Relaxed structures: P21/c MoO2(10-1) on I41/amd Zr9S2(101)

4 cells of MoO2(10-1) on 1 of Zr9S2(101), with [010] along [010]; the film is strained by +0.6% and −3.3% in the plane and +1.2% along its normal. The learned potential PET-MAD placed the film on the substrate, for up to three pairs of terminations. DFT then relaxed up to 6 Å on each side of the interface, with the rest of the substrate held and the rest of the film rigid, and the same atoms of each slab alone.

The strained slab of P21/c MoO2(10-1) alone (40 Mo and 80 O atoms), relaxed in r2SCAN+rVV10:
120
Lattice="9.7849 0 0 4.8924 10.77 0 0 0 25.6" pbc="T T F"
O 2.376 0.067 6.645
O 7.27 0.067 6.646
O 2.353 2.829 6.636
O 7.244 2.829 6.636
O 7.269 5.452 6.646
O 12.162 5.452 6.646
O 7.245 8.214 6.636
O 12.137 8.214 6.636
Mo 2.065 1.452 7.934
Mo 6.957 1.453 7.934
Mo 6.957 6.838 7.934
Mo 11.85 6.838 7.934
Mo 2.107 4.136 8.03
Mo 6.999 4.136 8.03
Mo 6.999 9.521 8.03
Mo 11.892 9.521 8.03
O 0.837 0.109 8.7
O 5.729 0.109 8.7
O 5.735 2.785 8.748
O 10.628 2.785 8.748
O 5.729 5.494 8.7
O 10.622 5.494 8.7
O 5.735 8.17 8.748
O 10.628 8.17 8.748
O 3.365 1.456 9.23
O 8.258 1.456 9.23
O 3.365 6.841 9.23
O 8.258 6.841 9.23
O 3.477 4.127 9.315
O 8.369 4.127 9.315
O 8.369 9.511 9.315
O 13.262 9.511 9.315
Mo 4.527 0.239 10.337
Mo 9.419 0.239 10.337
Mo 4.527 5.624 10.337
Mo 9.419 5.624 10.337
Mo 4.501 2.646 10.404
Mo 9.394 2.646 10.404
Mo 4.501 8.031 10.404
Mo 9.394 8.031 10.404
O 5.562 4.147 11.294
O 10.454 4.147 11.294
O 5.562 9.532 11.294
O 10.455 9.532 11.294
O 0.771 1.422 11.435
O 5.663 1.422 11.435
O 5.663 6.807 11.435
O 10.556 6.807 11.435
O 3.207 0.084 11.693
O 8.099 0.084 11.693
O 3.207 5.469 11.693
O 8.099 5.469 11.693
O 3.112 2.721 11.792
O 8.005 2.721 11.792
O 8.004 8.106 11.792
O 12.897 8.106 11.792
Mo 2.056 4.226 12.73
Mo 6.949 4.226 12.73
Mo 6.949 9.611 12.73
Mo 11.841 9.611 12.73
Mo 2.127 1.264 12.864
Mo 7.02 1.264 12.864
Mo 7.02 6.649 12.864
Mo 11.912 6.649 12.864
O 6.001 2.765 13.836
O 10.894 2.765 13.836
O 6.001 8.15 13.836
O 10.894 8.15 13.836
O 1.029 0.022 13.957
O 5.922 0.022 13.957
O 5.922 5.407 13.957
O 10.814 5.407 13.957
O 3.455 4.09 14.13
O 8.347 4.09 14.13
O 8.347 9.475 14.13
O 13.239 9.475 14.13
O 3.549 1.348 14.26
O 8.442 1.348 14.26
O 3.549 6.733 14.26
O 8.442 6.733 14.26
Mo 4.585 2.844 15.171
Mo 9.477 2.844 15.171
Mo 4.585 8.229 15.171
Mo 9.477 8.229 15.171
Mo 4.531 5.275 15.272
Mo 9.424 5.275 15.272
Mo 9.424 10.66 15.272
Mo 14.316 10.66 15.272
O 0.674 1.388 16.327
O 5.567 1.388 16.327
O 5.567 6.773 16.327
O 10.459 6.773 16.327
O 5.617 4.027 16.425
O 10.51 4.027 16.425
O 5.617 9.412 16.425
O 10.51 9.412 16.425
O 3.255 2.701 16.697
O 8.148 2.701 16.697
O 8.148 8.086 16.697
O 13.04 8.086 16.697
O 3.189 5.372 16.794
O 8.081 5.372 16.794
O 8.081 10.757 16.794
O 12.974 10.757 16.794
Mo 2.042 1.418 17.596
Mo 6.934 1.418 17.596
Mo 6.934 6.803 17.596
Mo 11.827 6.803 17.596
Mo 2.08 3.954 17.686
Mo 6.972 3.954 17.686
Mo 6.972 9.339 17.686
Mo 11.865 9.339 17.686
O 1.678 0.024 18.859
O 6.571 0.024 18.859
O 6.571 5.409 18.859
O 11.463 5.409 18.859
O 2.014 2.65 19.056
O 6.907 2.65 19.056
O 6.907 8.035 19.056
O 11.799 8.035 19.056

The interface (40 Mo, 80 O, 16 S and 72 Zr atoms), relaxed in r2SCAN+rVV10:
208
Lattice="9.7849 0 0 4.8924 10.77 0 0 0 43.2" pbc="T T F"
Zr 4.89 10.245 6.631
Zr 3.502 7.364 6.682
Zr 6.29 7.367 6.683
Zr 9.787 5.54 7.144
Zr 2.532 1.271 7.613
Zr 7.251 1.271 7.62
S 12.452 9.518 7.843
S 7.112 9.521 7.851
Zr 2.506 4.438 7.986
Zr 7.285 4.438 7.983
Zr 9.784 9.847 8.169
Zr 9.788 2.403 8.531
Zr 4.893 2.104 8.993
Zr 7.977 7.347 9.042
Zr 11.587 7.346 9.037
Zr 4.895 6.026 9.092
Zr 4.892 8.968 9.225
Zr 9.787 4.923 10.115
Zr 7.595 10.335 10.345
Zr 11.972 10.334 10.341
S 2.695 5.335 10.458
S 7.091 5.33 10.458
Zr 7.418 2.748 10.624
Zr 2.368 2.753 10.629
Zr 9.784 8.422 11.259
Zr 4.895 4.381 11.734
Zr 6.327 7.633 11.755
Zr 13.237 7.635 11.753
Zr 4.892 1.111 11.961
Zr 4.892 10.42 12.176
S 2.23 1.038 12.572
S 7.555 1.038 12.572
Zr 9.785 2.664 12.637
Zr 8.106 5.383 12.86
Zr 11.464 5.383 12.86
Zr 8.039 9.573 13.469
Zr 11.53 9.573 13.469
Zr 3.214 2.993 14.079
Zr 6.571 2.993 14.079
Zr 4.892 5.712 14.302
S 7.123 7.338 14.366
S 12.447 7.338 14.366
Zr 4.892 8.727 14.762
Zr 9.785 7.265 14.978
Zr 1.434 0.787 15.204
Zr 8.351 0.787 15.204
Zr 9.785 3.967 15.192
Zr 4.892 0.074 15.567
Zr 7.339 5.618 16.273
Zr 12.231 5.618 16.273
S 2.23 3.064 16.546
S 7.555 3.064 16.546
Zr 7.634 8.853 16.582
Zr 11.936 8.853 16.582
Zr 4.892 3.602 16.846
Zr 4.892 6.571 17.746
Zr 3.147 1.026 17.828
Zr 6.638 1.026 17.828
Zr 4.892 10.252 17.753
Zr 9.785 2.569 17.902
Zr 9.785 6.251 17.909
Zr 9.782 9.242 18.878
Zr 6.99 3.888 19.043
Zr 2.81 3.851 19.083
S 12.436 9.75 19.144
S 7.125 9.785 19.179
Zr 7.345 7.245 19.322
Zr 12.187 7.198 19.389
Zr 1.422 1.274 20.416
Zr 8.288 1.269 20.395
Zr 4.865 8.844 20.519
Zr 4.973 1.925 20.591
Zr 9.826 4.079 20.611
Zr 4.884 5.507 20.566
S 7.694 5.441 21.001
S 11.996 5.4 21.113
Zr 9.797 7.142 21.465
Zr 11.456 9.683 21.63
Zr 8.142 9.816 21.628
S 6.822 1.331 22.453
Zr 6.636 7.143 22.532
Zr 2.958 3.506 22.634
Zr 6.739 3.822 22.648
Zr 13.038 7.178 22.729
S 1.89 0.909 22.883
Zr 9.573 2.18 23.255
Zr 4.952 9.786 23.422
O 6.698 5.558 24.05
O 6.647 8.591 24.046
O 2.739 5.482 24.089
Zr 4.994 1.175 24.158
O 8.483 3.559 24.204
O 8.688 0.46 24.335
O 3.824 2.88 24.438
O 3.905 8.237 24.477
O 8.467 10.653 24.636
Mo 7.391 1.87 25.144
Mo 2.269 1.62 25.194
Mo 12.199 9.506 25.342
Mo 12.12 7.102 25.406
Mo 2.39 4.114 25.536
Mo 7.058 7.032 25.466
Mo 7.192 4.306 25.57
Mo 7.297 9.57 25.703
O 6.083 0.292 25.909
O 1.188 0.199 26.314
O 11.01 5.607 26.265
O 10.942 8.347 26.329
O 10.977 2.876 26.413
O 6.141 2.943 26.451
O 6.147 5.656 26.556
O 6.096 8.28 26.617
O 8.563 6.977 26.68
O 3.598 1.567 26.77
O 8.456 1.604 26.816
O 3.739 4.242 26.836
O 3.617 6.956 26.789
O 13.498 9.629 26.826
O 8.628 4.253 26.86
O 8.647 9.619 26.995
Mo 4.789 0.377 27.827
Mo 9.623 0.351 27.814
Mo 9.668 5.728 27.799
Mo 4.736 2.762 27.9
Mo 9.607 2.76 27.914
Mo 4.732 5.744 27.903
Mo 9.639 8.131 27.913
Mo 4.681 8.174 27.962
O 10.66 4.265 28.828
O 10.692 9.664 28.806
O 5.74 4.264 28.882
O 5.74 9.666 28.866
O 0.967 1.518 28.982
O 5.903 1.534 28.958
O 10.774 6.899 28.965
O 5.801 6.925 29.057
O 3.456 0.214 29.218
O 8.309 0.199 29.218
O 3.379 5.577 29.211
O 8.293 5.595 29.179
O 3.326 2.843 29.31
O 8.227 2.845 29.338
O 8.223 8.212 29.318
O 13.074 8.227 29.339
Mo 2.271 4.341 30.248
Mo 7.163 4.341 30.248
Mo 7.163 9.726 30.248
Mo 12.055 9.726 30.248
Mo 2.342 1.379 30.382
Mo 7.234 1.379 30.382
Mo 7.234 6.764 30.382
Mo 12.127 6.764 30.382
O 1.323 2.881 31.353
O 6.216 2.881 31.353
O 6.216 8.266 31.353
O 11.108 8.266 31.353
O 1.244 0.138 31.474
O 6.136 0.138 31.474
O 6.136 5.523 31.474
O 11.029 5.523 31.474
O 3.669 4.205 31.648
O 8.562 4.205 31.648
O 8.562 9.59 31.648
O 13.454 9.59 31.648
O 3.764 1.464 31.778
O 8.656 1.464 31.778
O 3.764 6.849 31.778
O 8.656 6.849 31.778
Mo 4.799 2.959 32.688
Mo 9.691 2.959 32.688
Mo 4.799 8.344 32.688
Mo 9.691 8.344 32.688
Mo 4.746 0.006 32.789
Mo 9.638 0.006 32.789
Mo 4.746 5.391 32.789
Mo 9.638 5.391 32.789
O 0.889 1.503 33.844
O 5.781 1.503 33.844
O 5.781 6.888 33.844
O 10.674 6.888 33.844
O 5.832 4.143 33.943
O 10.724 4.143 33.943
O 5.832 9.528 33.943
O 10.724 9.528 33.943
O 3.47 2.816 34.214
O 8.362 2.816 34.214
O 8.362 8.201 34.214
O 13.255 8.201 34.214
O 3.404 0.103 34.311
O 8.296 0.103 34.311
O 3.404 5.488 34.311
O 8.296 5.488 34.311
Mo 2.256 1.534 35.113
Mo 7.149 1.534 35.113
Mo 7.149 6.919 35.113
Mo 12.041 6.919 35.113
Mo 2.294 4.07 35.203
Mo 7.187 4.07 35.203
Mo 7.187 9.455 35.203
Mo 12.079 9.455 35.203
O 1.893 0.14 36.376
O 6.785 0.14 36.376
O 6.785 5.525 36.376
O 11.678 5.525 36.376
O 2.229 2.765 36.574
O 7.121 2.765 36.574
O 7.121 8.15 36.574
O 12.014 8.15 36.574

The interface (40 Mo, 80 O, 16 S and 72 Zr atoms), relaxed in r2SCAN+rVV10:
208
Lattice="9.7849 0 0 4.8924 10.77 0 0 0 43.2" pbc="T T F"
Zr 4.888 10.245 6.834
Zr 3.524 7.337 6.895
Zr 6.266 7.338 6.896
Zr 9.798 3.12 7.113
Zr 9.789 6.019 7.315
Zr 2.395 1.262 7.936
Zr 7.39 1.26 7.943
S 7.122 9.489 8.036
S 12.441 9.486 8.032
Zr 2.486 4.428 8.151
Zr 7.322 4.418 8.151
Zr 9.783 9.78 8.372
Zr 4.893 2.024 9.243
Zr 4.897 6.008 9.329
Zr 7.946 7.357 9.294
Zr 11.62 7.359 9.295
Zr 4.892 8.998 9.454
Zr 9.782 1.666 9.648
Zr 9.787 4.806 10.215
Zr 7.614 10.32 10.576
Zr 11.953 10.32 10.573
S 2.668 5.317 10.666
S 7.118 5.314 10.667
Zr 2.452 2.761 10.918
Zr 7.33 2.758 10.918
Zr 9.783 8.39 11.501
Zr 4.892 4.409 11.992
Zr 3.458 7.589 11.98
Zr 6.327 7.589 11.98
Zr 4.892 1.111 12.206
Zr 4.892 10.42 12.421
S 2.23 1.038 12.817
S 7.555 1.038 12.817
Zr 9.785 2.664 12.881
Zr 8.106 5.383 13.105
Zr 11.464 5.383 13.105
Zr 8.039 9.573 13.714
Zr 11.53 9.573 13.714
Zr 3.214 2.993 14.323
Zr 6.571 2.993 14.323
Zr 4.892 5.712 14.547
S 7.123 7.338 14.611
S 12.447 7.338 14.611
Zr 4.892 8.727 15.007
Zr 9.785 7.265 15.223
Zr 1.434 0.787 15.448
Zr 8.351 0.787 15.448
Zr 9.785 3.967 15.437
Zr 4.892 0.074 15.812
Zr 7.339 5.618 16.518
Zr 12.231 5.618 16.518
S 2.23 3.064 16.791
S 7.555 3.064 16.791
Zr 7.634 8.853 16.827
Zr 11.936 8.853 16.827
Zr 4.892 3.602 17.09
Zr 4.892 6.571 17.991
Zr 4.892 10.252 17.998
Zr 3.147 1.026 18.073
Zr 6.638 1.026 18.073
Zr 9.781 2.645 18.104
Zr 9.835 6.284 18.167
Zr 9.799 9.294 19.16
Zr 2.851 3.991 19.403
Zr 6.969 4.01 19.356
S 7.156 9.714 19.355
S 12.414 9.773 19.395
Zr 7.365 7.196 19.594
Zr 12.168 7.202 19.766
Zr 1.319 1.152 20.358
Zr 4.958 1.939 20.39
Zr 8.276 1.358 20.631
Zr 9.795 4.362 20.648
Zr 4.823 8.831 20.558
Zr 4.935 5.643 21.214
S 7.621 5.521 21.492
S 12.141 5.428 21.666
S 2.941 2.288 21.816
Zr 9.75 7.252 21.761
Zr 11.412 10.037 21.966
Zr 8.197 10.051 21.983
Zr 6.703 7.67 22.741
Zr 6.656 3.454 22.869
Zr 10.316 2.403 23.028
Zr 4.889 10.146 22.968
S 7.946 1.181 23.296
O 10.723 7.341 23.598
Zr 13.046 7.355 23.6
O 10.068 10.11 23.621
O 10.344 4.42 23.748
Zr 3.463 3.857 23.847
O 6.895 9.818 23.82
O 5.028 2.344 23.917
O 2.118 2.181 24.44
O 7.283 4.58 24.414
O 6.938 7.245 24.624
Mo 5.614 5.739 24.777
Mo 5.734 0.693 25.136
Mo 10.596 5.961 25.13
Mo 10.657 8.761 25.131
Mo 0.909 0.537 25.244
Mo 5.787 8.789 25.34
Mo 5.934 3.384 25.476
Mo 10.689 3.486 25.489
O 4.364 7.337 25.585
O 4.278 4.505 25.8
O 9.613 7.377 26.146
O 9.686 10.144 26.247
O 9.716 1.883 26.349
O 9.511 4.762 26.349
O 4.674 10.06 26.333
O 7.185 0.636 26.44
O 4.839 1.91 26.39
O 2.376 0.577 26.495
O 11.9 5.983 26.584
O 12.06 8.736 26.583
O 7.26 8.784 26.647
O 6.888 5.945 26.726
O 2.303 3.299 26.816
O 7.296 3.296 26.798
Mo 8.179 7.23 27.606
Mo 13.066 7.243 27.582
Mo 3.377 1.823 27.667
Mo 8.264 1.8 27.67
Mo 3.246 4.829 27.727
Mo 8.236 10.182 27.731
Mo 13.031 10.161 27.7
Mo 8.14 4.86 27.759
O 4.334 3.353 28.649
O 4.328 8.669 28.615
O 9.238 8.684 28.645
O 9.206 3.305 28.69
O 4.461 6.066 28.703
O 9.28 0.606 28.843
O 9.305 6.078 28.793
O 4.41 0.647 28.863
O 1.966 1.97 29.01
O 6.848 1.97 28.999
O 6.881 7.386 29.023
O 11.778 7.37 28.997
O 11.694 4.75 29.133
O 6.785 10.116 29.106
O 11.633 10.108 29.103
O 6.794 4.733 29.191
Mo 5.728 3.232 30.05
Mo 10.62 3.232 30.05
Mo 5.728 8.617 30.05
Mo 10.62 8.617 30.05
Mo 0.907 0.809 30.184
Mo 5.799 0.809 30.184
Mo 5.799 6.194 30.184
Mo 10.692 6.194 30.184
O 4.78 4.692 31.155
O 9.673 4.692 31.155
O 4.78 10.077 31.155
O 9.673 10.077 31.155
O 4.701 2.05 31.277
O 9.594 2.05 31.277
O 4.701 7.435 31.277
O 9.594 7.435 31.277
O 2.234 3.368 31.45
O 7.126 3.368 31.45
O 7.126 8.753 31.45
O 12.019 8.753 31.45
O 2.329 0.724 31.58
O 7.221 0.724 31.58
O 7.221 6.109 31.58
O 12.113 6.109 31.58
Mo 3.364 4.614 32.491
Mo 8.256 4.614 32.491
Mo 8.256 9.999 32.491
Mo 13.149 9.999 32.491
Mo 3.311 2.183 32.592
Mo 8.203 2.183 32.592
Mo 8.203 7.568 32.592
Mo 13.096 7.568 32.592
O 4.346 0.685 33.647
O 9.239 0.685 33.647
O 4.346 6.07 33.647
O 9.239 6.07 33.647
O 4.397 3.431 33.745
O 9.289 3.431 33.745
O 4.397 8.816 33.745
O 9.289 8.816 33.745
O 6.927 4.757 34.016
O 11.819 4.757 34.016
O 6.927 10.142 34.016
O 11.819 10.142 34.016
O 1.968 2.086 34.113
O 6.861 2.086 34.113
O 6.861 7.471 34.113
O 11.753 7.471 34.113
Mo 0.821 0.655 34.916
Mo 5.714 0.655 34.916
Mo 5.714 6.04 34.916
Mo 10.606 6.04 34.916
Mo 5.752 3.504 35.006
Mo 10.644 3.504 35.006
Mo 5.752 8.889 35.006
Mo 10.644 8.889 35.006
O 5.35 2.049 36.179
O 10.242 2.049 36.179
O 5.35 7.434 36.179
O 10.242 7.434 36.179
O 5.686 4.808 36.376
O 10.579 4.808 36.376
O 5.686 10.193 36.376
O 10.579 10.193 36.376

The slab of I41/amd Zr9S2(101) alone (16 S and 72 Zr atoms), relaxed in r2SCAN+rVV10:
88
Lattice="9.7849 0 0 4.8924 10.77 0 0 0 30.24" pbc="T T F"
Zr 3.524 7.337 6.924
Zr 6.266 7.338 6.925
Zr 4.888 10.245 6.863
Zr 9.798 3.12 7.142
Zr 9.789 6.019 7.344
Zr 2.395 1.262 7.965
Zr 7.39 1.26 7.972
S 7.122 9.489 8.065
S 12.441 9.486 8.061
Zr 2.486 4.428 8.18
Zr 7.322 4.418 8.18
Zr 9.783 9.78 8.401
Zr 4.893 2.024 9.272
Zr 7.946 7.357 9.323
Zr 11.62 7.359 9.324
Zr 4.897 6.008 9.358
Zr 4.892 8.998 9.482
Zr 9.782 1.666 9.676
Zr 9.787 4.806 10.244
Zr 7.614 10.32 10.605
Zr 11.953 10.32 10.602
S 2.668 5.317 10.695
S 7.118 5.314 10.696
Zr 2.452 2.761 10.947
Zr 7.33 2.758 10.947
Zr 9.783 8.39 11.529
Zr 4.892 4.409 12.02
Zr 3.458 7.589 12.009
Zr 6.327 7.589 12.009
Zr 4.892 1.111 12.235
Zr 4.892 10.42 12.45
S 2.23 1.038 12.846
S 7.555 1.038 12.846
Zr 9.785 2.664 12.91
Zr 8.106 5.383 13.134
Zr 11.464 5.383 13.134
Zr 8.039 9.573 13.743
Zr 11.53 9.573 13.743
Zr 3.214 2.993 14.352
Zr 6.571 2.993 14.352
Zr 4.892 5.712 14.576
S 7.123 7.338 14.64
S 12.447 7.338 14.64
Zr 4.892 8.727 15.036
Zr 9.785 7.265 15.251
Zr 1.434 0.787 15.477
Zr 8.351 0.787 15.477
Zr 9.785 3.967 15.466
Zr 4.892 0.074 15.841
Zr 7.339 5.618 16.547
Zr 12.231 5.618 16.547
S 2.23 3.064 16.819
S 7.555 3.064 16.819
Zr 7.634 8.853 16.856
Zr 11.936 8.853 16.856
Zr 4.892 3.602 17.119
Zr 4.892 6.571 18.02
Zr 4.892 10.252 18.027
Zr 3.147 1.026 18.102
Zr 6.638 1.026 18.102
Zr 9.784 2.584 18.167
Zr 9.782 6.236 18.19
Zr 9.783 9.262 19.181
Zr 2.754 3.953 19.332
Zr 7.025 3.953 19.329
S 7.131 9.755 19.403
S 12.433 9.756 19.404
Zr 7.403 7.188 19.719
Zr 12.158 7.189 19.718
Zr 4.888 1.995 20.44
Zr 1.446 1.273 20.713
Zr 8.328 1.278 20.715
Zr 4.889 8.787 20.699
Zr 9.783 4.134 20.948
Zr 4.891 5.525 20.897
S 7.486 5.413 21.542
S 12.08 5.416 21.542
Zr 9.787 7.232 21.818
Zr 7.962 9.74 21.906
Zr 11.598 9.739 21.91
Zr 3.076 3.184 22.501
Zr 6.692 3.185 22.498
Zr 6.48 7.372 22.921
Zr 13.089 7.375 22.921
Zr 4.886 10.153 23.23
Zr 9.783 2.457 23.318
S 2.052 0.955 23.38
S 7.725 0.958 23.381
